Relaxed structures: P63/mmc Ti2GaC(0001) on Pm-3m YB6(111)

13 cells of Ti2GaC(0001) on 4 of YB6(111), with [2-750] along [10-1]; the film is strained by +4.6% and +4.6% in the plane and −2.2% along its normal. The learned potential PET-MAD placed the film on the substrate, for up to three pairs of terminations. DFT then relaxed up to 6 Å on each side of the interface, with the rest of the substrate held and the rest of the film rigid, and the same atoms of each slab alone.

The interface (120 B, 26 C, 26 Ga, 52 Ti and 20 Y atoms), relaxed in r2SCAN+rVV10:
244
Lattice="11.5566 0 0 -5.7783 10.0083 0 0 0 35.84" pbc="T T F"
B 0.805 0.461 6.514
B 4.979 0.457 6.52
B 6.583 0.461 6.514
B 10.758 0.457 6.52
B 2.894 4.079 6.517
B 8.673 4.079 6.517
B -2.085 5.465 6.514
B 2.09 5.461 6.52
B 3.694 5.465 6.514
B 7.869 5.461 6.52
B 0.005 9.083 6.517
B 5.783 9.083 6.517
Y -0.009 3.337 7.103
Y 5.769 3.337 7.103
Y -2.898 8.341 7.103
Y 2.88 8.341 7.103
B 2.036 1.175 7.244
B 3.747 1.173 7.245
B 7.814 1.175 7.244
B 9.525 1.173 7.245
B 2.892 2.652 7.243
B 8.67 2.652 7.243
B -0.853 6.179 7.244
B 0.858 6.177 7.245
B 4.925 6.179 7.244
B 6.636 6.177 7.245
B 0.003 7.656 7.243
B 5.781 7.656 7.243
B 2.888 0.673 8.7
B 8.666 0.673 8.7
B 2.029 2.165 8.698
B 3.75 2.163 8.7
B 7.807 2.165 8.698
B 9.528 2.163 8.7
B -0.001 5.677 8.7
B 5.777 5.677 8.7
B -0.86 7.169 8.698
B 0.861 7.167 8.7
B 4.918 7.169 8.698
B 6.639 7.167 8.7
Y 0.002 0.001 9.197
Y 5.78 0.001 9.197
Y -2.887 5.005 9.197
Y 2.891 5.005 9.197
B -0.88 2.828 9.637
B 0.878 2.829 9.636
B 4.898 2.828 9.637
B 6.657 2.829 9.636
B -0.002 4.349 9.637
B 5.776 4.349 9.637
B -3.769 7.833 9.637
B -2.011 7.834 9.636
B 2.009 7.833 9.637
B 3.768 7.834 9.636
B -2.891 9.353 9.637
B 2.887 9.353 9.637
B 0.001 2.334 11.046
B 5.779 2.334 11.046
B -0.866 3.837 11.046
B 0.868 3.836 11.046
B 4.912 3.837 11.046
B 6.646 3.836 11.046
B -2.889 7.338 11.046
B 2.89 7.338 11.046
B -3.756 8.841 11.046
B -2.021 8.84 11.046
B 2.023 8.841 11.046
B 3.757 8.84 11.046
Y 2.889 1.668 11.501
Y 8.667 1.668 11.501
Y 0 6.672 11.501
Y 5.778 6.672 11.501
B -0.007 1.011 12.022
B 5.765 1.041 12.004
B -2.044 4.455 11.989
B 2.063 4.495 11.953
B 3.794 4.495 12.005
B 7.783 4.463 12.007
B -2.916 5.97 11.954
B 2.946 6.004 11.986
B -4.907 9.507 12.013
B 4.901 9.505 12.018
B -0.892 9.556 11.988
B 0.857 9.554 11.955
B -2.039 5.51 13.348
B 2.035 5.483 13.347
B 0.885 0.495 13.449
B 6.672 0.513 13.394
B 2.883 3.982 13.395
B 7.794 5.51 13.39
B 0.02 9.038 13.351
B 5.776 8.989 13.443
B 4.904 0.547 13.454
B 10.684 0.509 13.463
B 8.655 3.966 13.463
B 3.8 5.492 13.455
Y -0.14 3.265 14.134
B 0.831 6.135 14.19
B -0.885 6.252 14.192
B 0.077 7.676 14.2
Y 3.046 8.217 14.209
Y -2.845 8.516 14.185
B 7.813 1.1 14.414
B 2.819 2.694 14.401
Y 5.785 3.339 14.361
B 6.713 6.201 14.397
B 5.826 7.682 14.45
B 9.548 1.129 14.503
B 1.991 1.177 14.466
B 3.762 1.23 14.485
B 8.618 2.639 14.503
B 4.972 6.132 14.479
B -0.052 5.682 15.605
B 0.909 7.116 15.631
B -0.819 7.237 15.633
B 8.641 0.507 15.913
B 7.685 2.016 15.905
B 1.898 2.246 15.891
B 3.678 2.341 15.885
Y 2.539 4.936 15.923
Y -2.745 5.318 15.924
B 5.973 5.646 15.886
B 5.006 7.136 15.932
B 6.8 7.225 15.878
Y 0.194 9.759 15.918
B 2.892 0.752 15.952
B 9.45 2.126 15.995
Y -5.75 9.967 16.001
B -0.187 4.365 16.495
B 2.123 7.577 16.591
B -1.864 8.025 16.579
B 6.462 2.578 16.879
B -0.998 2.999 16.888
B 0.745 2.975 16.94
B 4.768 3.123 16.852
B 6.085 4.32 16.875
B 3.744 7.672 16.859
B -3.571 7.864 16.936
B -2.74 9.392 16.885
B 2.798 9.144 16.957
Ti 7.917 0.975 18.545
Ti 2.601 2.586 18.537
Ti 6.64 6.405 18.523
Ti 4.711 0.235 18.716
Ti -0.436 1.759 18.734
Ti 8.858 3.985 18.717
Ti 0.37 4.726 18.651
Ti 3.552 5.762 18.713
Ti -1.935 7.215 18.678
Ti 1.336 8.004 18.671
Ti -4.103 9.436 18.75
Ti 5.721 3.328 18.835
Ti 4.381 8.791 18.752
C 2.196 4.364 19.728
C -3.193 5.847 19.746
C -0.07 6.65 19.671
C 0.796 9.769 19.747
C 9.69 0.532 19.799
C 1.312 1.283 19.798
C 4.345 2.027 19.814
C 7.522 2.784 19.836
C 5.27 5.169 19.815
C 6.155 8.167 19.803
C -0.929 3.546 19.854
C 3.042 7.473 19.852
C -2.316 8.95 19.866
Ti 3.035 0.781 20.912
Ti 6.167 1.498 20.9
Ti 9.262 2.278 20.912
Ti 0.869 3.075 20.906
Ti 3.902 3.849 20.89
Ti 7.064 4.636 20.899
Ti -1.394 5.385 20.862
Ti 1.688 6.141 20.858
Ti 4.849 6.926 20.907
Ti -3.637 7.645 20.913
Ti -0.497 8.446 20.874
Ti 2.576 9.26 20.912
Ti 5.716 10.005 20.936
Ga 4.827 0.243 23.04
Ga 7.938 1.013 23.04
Ga -0.507 1.783 23.04
Ga 2.604 2.553 23.04
Ga 5.716 3.322 23.04
Ga 8.827 4.092 23.04
Ga 0.382 4.862 23.04
Ga 3.493 5.632 23.04
Ga 6.605 6.402 23.04
Ga -1.841 7.172 23.04
Ga 1.271 7.942 23.04
Ga 4.382 8.712 23.04
Ga -4.063 9.481 23.04
Ti 3.045 0.754 25.159
Ti 6.156 1.524 25.159
Ti 9.268 2.294 25.159
Ti 0.823 3.063 25.159
Ti 3.934 3.833 25.159
Ti 7.045 4.603 25.159
Ti -1.4 5.373 25.159
Ti 1.711 6.143 25.159
Ti 4.823 6.913 25.159
Ti -3.622 7.683 25.159
Ti -0.511 8.453 25.159
Ti 2.6 9.222 25.159
Ti 5.712 9.992 25.159
C 9.712 0.497 26.274
C 1.267 1.267 26.274
C 4.379 2.037 26.274
C 7.49 2.807 26.274
C -0.955 3.577 26.274
C 2.156 4.347 26.274
C 5.268 5.117 26.274
C -3.178 5.887 26.274
C -0.066 6.656 26.274
C 3.045 7.426 26.274
C 6.157 8.196 26.274
C -2.289 8.966 26.274
C 0.823 9.736 26.274
Ti 4.823 0.241 27.39
Ti 7.934 1.011 27.39
Ti -0.511 1.78 27.39
Ti 2.6 2.55 27.39
Ti 5.712 3.32 27.39
Ti 8.823 4.09 27.39
Ti 0.378 4.86 27.39
Ti 3.489 5.63 27.39
Ti 6.601 6.4 27.39
Ti -1.845 7.17 27.39
Ti 1.267 7.939 27.39
Ti 4.378 8.709 27.39
Ti -4.067 9.479 27.39
Ga 3.049 0.755 29.456
Ga 6.16 1.525 29.456
Ga 9.272 2.295 29.456
Ga 0.827 3.064 29.456
Ga 3.938 3.834 29.456
Ga 7.05 4.604 29.456
Ga -1.396 5.374 29.456
Ga 1.716 6.144 29.456
Ga 4.827 6.914 29.456
Ga -3.618 7.684 29.456
Ga -0.507 8.453 29.456
Ga 2.605 9.223 29.456
Ga 5.716 9.993 29.456

The strained slab of P63/mmc Ti2GaC(0001) alone (26 C, 26 Ga and 52 Ti atoms), relaxed in r2SCAN+rVV10:
104
Lattice="11.5566 0 0 -5.7783 10.0083 0 0 0 24" pbc="T T F"
Ti 4.82 0.26 6.639
Ti 7.931 1.03 6.639
Ti -0.514 1.8 6.639
Ti 2.598 2.57 6.639
Ti 5.709 3.339 6.639
Ti 8.821 4.109 6.639
Ti 0.376 4.879 6.64
Ti 3.486 5.649 6.639
Ti 6.598 6.419 6.639
Ti -1.847 7.189 6.639
Ti 1.264 7.958 6.639
Ti 4.376 8.728 6.64
Ti -4.069 9.498 6.639
C 9.711 0.517 7.644
C 1.266 1.287 7.643
C 4.377 2.057 7.644
C 7.489 2.827 7.644
C -0.956 3.597 7.644
C 2.155 4.367 7.644
C 5.266 5.137 7.644
C -3.179 5.907 7.644
C -0.067 6.676 7.644
C 3.044 7.446 7.644
C 6.155 8.216 7.644
C -2.289 8.986 7.644
C 0.822 9.756 7.644
Ti 11.486 0.005 8.811
Ti 3.041 0.775 8.812
Ti 6.152 1.545 8.812
Ti 9.264 2.315 8.812
Ti 0.819 3.084 8.812
Ti 3.93 3.854 8.812
Ti 7.041 4.624 8.812
Ti -1.404 5.394 8.812
Ti 1.708 6.164 8.812
Ti 4.819 6.934 8.812
Ti -3.626 7.704 8.812
Ti -0.515 8.474 8.812
Ti 2.596 9.243 8.812
Ga 4.826 0.26 10.934
Ga 7.938 1.029 10.934
Ga -0.507 1.799 10.934
Ga 2.604 2.569 10.934
Ga 5.715 3.339 10.934
Ga 8.827 4.109 10.934
Ga 0.381 4.879 10.934
Ga 3.493 5.649 10.934
Ga 6.604 6.418 10.934
Ga -1.841 7.188 10.934
Ga 1.27 7.958 10.934
Ga 4.382 8.728 10.934
Ga -4.063 9.498 10.934
Ti 11.49 0.001 13.052
Ti 3.044 0.77 13.052
Ti 6.156 1.54 13.052
Ti 9.267 2.31 13.052
Ti 0.822 3.08 13.052
Ti 3.933 3.85 13.052
Ti 7.045 4.62 13.052
Ti -1.4 5.39 13.052
Ti 1.711 6.159 13.052
Ti 4.822 6.929 13.052
Ti -3.623 7.699 13.052
Ti -0.512 8.469 13.052
Ti 2.6 9.239 13.052
C 9.712 0.514 14.167
C 1.267 1.284 14.167
C 4.378 2.054 14.167
C 7.49 2.824 14.167
C -0.956 3.593 14.167
C 2.156 4.363 14.167
C 5.267 5.133 14.167
C -3.178 5.903 14.167
C -0.067 6.673 14.167
C 3.045 7.443 14.167
C 6.156 8.213 14.167
C -2.289 8.982 14.167
C 0.822 9.752 14.167
Ti 4.822 0.257 15.284
Ti 7.934 1.027 15.284
Ti -0.512 1.797 15.284
Ti 2.6 2.567 15.284
Ti 5.711 3.337 15.284
Ti 8.823 4.106 15.284
Ti 0.377 4.876 15.284
Ti 3.489 5.646 15.284
Ti 6.6 6.416 15.284
Ti -1.845 7.186 15.284
Ti 1.266 7.956 15.284
Ti 4.378 8.726 15.284
Ti -4.067 9.496 15.284
Ga 11.494 0.001 17.35
Ga 3.049 0.771 17.35
Ga 6.16 1.541 17.35
Ga 9.271 2.311 17.35
Ga 0.826 3.081 17.35
Ga 3.938 3.851 17.35
Ga 7.049 4.621 17.35
Ga -1.396 5.39 17.35
Ga 1.715 6.16 17.35
Ga 4.827 6.93 17.35
Ga -3.619 7.7 17.35
Ga -0.507 8.47 17.35
Ga 2.604 9.24 17.35

The interface (120 B, 26 C, 26 Ga, 52 Ti and 20 Y atoms), relaxed in r2SCAN+rVV10:
244
Lattice="11.5566 0 0 -5.7783 10.0083 0 0 0 35.84" pbc="T T F"
B 0.805 0.461 6.507
B 4.979 0.457 6.513
B 6.583 0.461 6.507
B 10.758 0.457 6.513
B 2.894 4.079 6.51
B 8.673 4.079 6.51
B -2.085 5.465 6.507
B 2.09 5.461 6.513
B 3.694 5.465 6.507
B 7.869 5.461 6.513
B 0.005 9.083 6.51
B 5.783 9.083 6.51
Y -0.009 3.337 7.096
Y 5.769 3.337 7.096
Y -2.898 8.341 7.096
Y 2.88 8.341 7.096
B 2.036 1.175 7.237
B 3.747 1.173 7.238
B 7.814 1.175 7.237
B 9.525 1.173 7.238
B 2.892 2.652 7.236
B 8.67 2.652 7.236
B -0.853 6.179 7.237
B 0.858 6.177 7.238
B 4.925 6.179 7.237
B 6.636 6.177 7.238
B 0.003 7.656 7.236
B 5.781 7.656 7.236
B 2.888 0.673 8.693
B 8.666 0.673 8.693
B 2.029 2.165 8.691
B 3.75 2.163 8.693
B 7.807 2.165 8.691
B 9.528 2.163 8.693
B -0.001 5.677 8.693
B 5.777 5.677 8.693
B -0.86 7.169 8.691
B 0.861 7.167 8.693
B 4.918 7.169 8.691
B 6.639 7.167 8.693
Y 0.002 0.001 9.19
Y 5.78 0.001 9.19
Y -2.887 5.005 9.19
Y 2.891 5.005 9.19
B -0.88 2.828 9.631
B 0.878 2.829 9.629
B 4.898 2.828 9.631
B 6.657 2.829 9.629
B -0.002 4.349 9.631
B 5.776 4.349 9.631
B -3.769 7.833 9.631
B -2.011 7.834 9.629
B 2.009 7.833 9.631
B 3.768 7.834 9.629
B -2.891 9.353 9.631
B 2.887 9.353 9.631
B 0.001 2.334 11.04
B 5.779 2.334 11.04
B -0.866 3.837 11.039
B 0.868 3.836 11.039
B 4.912 3.837 11.039
B 6.646 3.836 11.039
B -2.889 7.338 11.04
B 2.89 7.338 11.04
B -3.756 8.841 11.039
B -2.021 8.84 11.039
B 2.023 8.841 11.039
B 3.757 8.84 11.039
Y 2.889 1.668 11.494
Y 8.667 1.668 11.494
Y 0 6.672 11.494
Y 5.778 6.672 11.494
B 0.01 1.008 11.988
B 5.767 1.002 11.985
B -2.032 4.5 11.97
B 2.041 4.486 11.975
B 3.771 4.501 11.989
B 7.784 4.512 11.972
B -2.905 6.009 11.968
B 2.896 6.005 11.983
B -4.9 9.516 11.993
B -0.874 9.507 11.981
B 0.865 9.509 11.973
B 4.912 9.508 11.987
B 0.875 0.508 13.422
B 4.903 0.489 13.415
B 6.646 0.496 13.395
B 10.681 0.518 13.401
B 2.906 3.99 13.409
B 8.655 4.007 13.385
B -2.037 5.506 13.375
B 2.02 5.48 13.389
B 3.77 5.516 13.416
B 7.785 5.514 13.39
B 0.011 8.986 13.392
B 5.779 9.008 13.412
Y 5.732 3.348 14.149
Y -2.853 8.378 14.191
Y 2.952 8.359 14.161
B 7.775 1.193 14.343
B 9.521 1.199 14.338
Y 0.02 3.283 14.282
B -0.887 6.143 14.322
B 0.838 6.095 14.316
B 0.006 7.63 14.317
B 2.022 1.161 14.403
B 3.767 1.164 14.388
B 2.898 2.674 14.382
B 8.646 2.7 14.355
B 4.924 6.185 14.383
B 6.673 6.182 14.39
B 5.812 7.69 14.374
B 0.898 7.099 15.726
B 2.926 0.665 15.836
B 8.646 0.663 15.754
B 2.015 2.186 15.83
B 3.774 2.188 15.813
B 7.761 2.198 15.79
B 9.51 2.188 15.794
B -0.054 5.605 15.766
B 5.798 5.687 15.842
B -0.865 7.145 15.763
B 4.93 7.212 15.806
B 6.701 7.208 15.831
Y -2.904 5.055 15.982
Y 11.415 0.001 16.083
Y 2.923 5.252 16.068
Y 0.253 9.76 16.07
B 2.056 7.776 16.694
B 3.76 7.889 16.744
B 2.807 9.315 16.694
B 0.831 2.83 16.815
B 4.884 2.902 16.804
B 6.62 2.865 16.81
B -0.063 4.303 16.811
B 5.777 4.362 16.829
B -1.966 7.836 16.766
B -3.694 7.875 16.827
B -2.772 9.348 16.818
B -0.907 2.728 16.873
Ga 5.879 1.712 18.553
Ga -1.675 4.132 18.608
Ga 1.008 4.705 18.638
Ga -2.643 6.801 18.642
Ga 1.115 7.531 18.624
Ga -1.27 9.325 18.612
Ga 8.113 0.135 18.67
Ga 10.525 1.464 18.738
Ga 1.678 2.074 18.679
Ga 4.024 3.776 18.658
Ga 7.02 4.339 18.656
Ga 4.561 8.416 18.662
Ga -4.119 9.165 18.667
Ti 4.357 1.471 20.739
Ti 7.543 2.234 20.721
Ti -0.04 6.068 20.735
Ti 3.08 6.913 20.725
Ti 6.214 7.656 20.739
Ti 0.79 9.171 20.725
Ti 1.249 0.696 20.813
Ti 2.23 3.761 20.789
Ti 5.341 4.522 20.808
Ti 8.455 5.262 20.761
Ti -2.319 8.384 20.823
Ti 3.931 9.965 20.807
Ti -0.851 3.01 20.859
C 6.161 0.967 21.84
C 1.752 5.593 21.837
C 4.855 6.356 21.8
C 3.05 0.186 21.882
C 9.293 1.734 21.909
C 0.884 2.5 21.943
C 3.989 3.261 21.905
C 7.097 4.008 21.908
C -1.357 4.805 21.921
C -3.604 7.084 21.896
C -0.498 7.873 21.856
C 2.603 8.645 21.868
C 5.724 9.404 21.881
Ti 7.928 0.435 22.965
Ti -0.491 1.199 23.016
Ti 2.643 1.978 23.001
Ti 5.751 2.726 22.972
Ti 8.849 3.509 22.993
Ti 0.436 4.319 22.998
Ti 3.524 5.085 22.955
Ti 6.625 5.827 22.961
Ti -1.816 6.592 22.985
Ti 1.289 7.368 22.956
Ti 4.399 8.13 22.967
Ti -4.061 8.901 23.002
Ti -0.937 9.683 22.969
Ga 1.296 0.695 25.13
Ga 4.407 1.465 25.13
Ga 7.519 2.235 25.13
Ga -0.926 3.005 25.13
Ga 2.185 3.775 25.13
Ga 5.296 4.545 25.13
Ga 8.408 5.315 25.13
Ga -0.037 6.085 25.13
Ga 3.074 6.854 25.13
Ga 6.185 7.624 25.13
Ga -2.26 8.394 25.13
Ga 0.852 9.164 25.13
Ga 3.963 9.934 25.13
Ti 7.962 0.44 27.253
Ti -0.483 1.209 27.253
Ti 2.628 1.979 27.253
Ti 5.739 2.749 27.253
Ti 8.851 3.519 27.253
Ti 0.405 4.289 27.253
Ti 3.517 5.059 27.253
Ti 6.628 5.829 27.253
Ti -1.817 6.598 27.253
Ti 1.294 7.368 27.253
Ti 4.406 8.138 27.253
Ti -4.039 8.908 27.253
Ti -0.928 9.678 27.253
C 3.072 0.182 28.396
C 6.184 0.952 28.396
C 9.295 1.722 28.396
C 0.85 2.492 28.396
C 3.961 3.262 28.396
C 7.073 4.032 28.396
C -1.372 4.801 28.396
C 1.739 5.571 28.396
C 4.85 6.341 28.396
C -3.595 7.111 28.396
C -0.483 7.881 28.396
C 2.628 8.651 28.396
C 5.739 9.421 28.396
Ti 1.294 0.695 29.414
Ti 4.405 1.465 29.414
Ti 7.516 2.235 29.414
Ti -0.929 3.005 29.414
Ti 2.182 3.775 29.414
Ti 5.294 4.544 29.414
Ti 8.405 5.314 29.414
Ti -0.04 6.084 29.414
Ti 3.071 6.854 29.414
Ti 6.183 7.624 29.414
Ti -2.262 8.394 29.414
Ti 0.849 9.164 29.414
Ti 3.96 9.934 29.414

The strained slab of P63/mmc Ti2GaC(0001) alone (26 C, 26 Ga and 52 Ti atoms), relaxed in r2SCAN+rVV10:
104
Lattice="11.5566 0 0 -5.7783 10.0083 0 0 0 24" pbc="T T F"
Ga 7.475 0.553 6.548
Ga -2.213 4.043 6.476
Ga 9.896 1.467 6.595
Ga 2.692 2.012 6.57
Ga 5.607 2.493 6.589
Ga 3.678 4.474 6.602
Ga 6.857 4.778 6.627
Ga -1.531 6.914 6.63
Ga 1.205 7.149 6.596
Ga 3.36 8.493 6.572
Ga -3.388 9.488 6.567
Ga -0.776 9.679 6.649
Ga 0.488 4.365 6.672
Ti 1.306 0.723 8.697
Ti 7.514 2.275 8.71
Ti -0.943 3.025 8.721
Ti 2.165 3.75 8.729
Ti 8.428 5.344 8.716
Ti 3.037 6.838 8.697
Ti 6.187 7.628 8.681
Ti 3.901 9.946 8.743
Ti 4.385 1.459 8.771
Ti 5.304 4.519 8.751
Ti -0.043 6.091 8.761
Ti -2.236 8.422 8.759
Ti 0.858 9.138 8.764
C 0.832 2.491 9.839
C 4.849 6.355 9.777
C -3.616 7.133 9.801
C 5.729 9.415 9.761
C 3.051 0.194 9.881
C 6.183 0.962 9.865
C 9.276 1.74 9.862
C 3.95 3.258 9.884
C 7.079 4.045 9.868
C -1.38 4.81 9.879
C 1.736 5.566 9.863
C -0.482 7.887 9.902
C 2.611 8.639 9.874
Ti -0.495 1.199 10.92
Ti 3.514 5.068 10.934
Ti 6.618 5.848 10.923
Ti 4.403 8.137 10.911
Ti -4.068 8.916 10.923
Ti 7.951 0.455 10.955
Ti 2.604 1.983 10.963
Ti 5.739 2.753 10.96
Ti 8.844 3.534 10.95
Ti 0.395 4.285 10.957
Ti -1.84 6.611 10.956
Ti 1.296 7.361 10.972
Ti -0.935 9.688 10.973
Ga 1.286 0.7 13.098
Ga 4.397 1.47 13.098
Ga 7.509 2.24 13.098
Ga -0.936 3.009 13.098
Ga 2.175 3.779 13.098
Ga 5.286 4.549 13.098
Ga 8.398 5.319 13.098
Ga -0.047 6.089 13.098
Ga 3.064 6.859 13.098
Ga 6.175 7.629 13.098
Ga -2.27 8.399 13.098
Ga 0.841 9.168 13.098
Ga 3.953 9.938 13.098
Ti 7.952 0.444 15.22
Ti -0.494 1.214 15.22
Ti 2.618 1.984 15.22
Ti 5.729 2.753 15.22
Ti 8.841 3.523 15.22
Ti 0.395 4.293 15.22
Ti 3.507 5.063 15.22
Ti 6.618 5.833 15.22
Ti -1.827 6.603 15.22
Ti 1.284 7.373 15.22
Ti 4.396 8.143 15.22
Ti -4.049 8.912 15.22
Ti -0.938 9.682 15.22
C 3.062 0.187 16.363
C 6.174 0.957 16.363
C 9.285 1.726 16.363
C 0.84 2.496 16.363
C 3.951 3.266 16.363
C 7.063 4.036 16.363
C -1.383 4.806 16.363
C 1.729 5.576 16.363
C 4.84 6.346 16.363
C -3.605 7.116 16.363
C -0.494 7.885 16.363
C 2.618 8.655 16.363
C 5.729 9.425 16.363
Ti 1.283 0.699 17.381
Ti 4.395 1.469 17.381
Ti 7.506 2.239 17.381
Ti -0.939 3.009 17.381
Ti 2.172 3.779 17.381
Ti 5.284 4.549 17.381
Ti 8.395 5.319 17.381
Ti -0.05 6.088 17.381
Ti 3.061 6.858 17.381
Ti 6.173 7.628 17.381
Ti -2.273 8.398 17.381
Ti 0.839 9.168 17.381
Ti 3.95 9.938 17.381
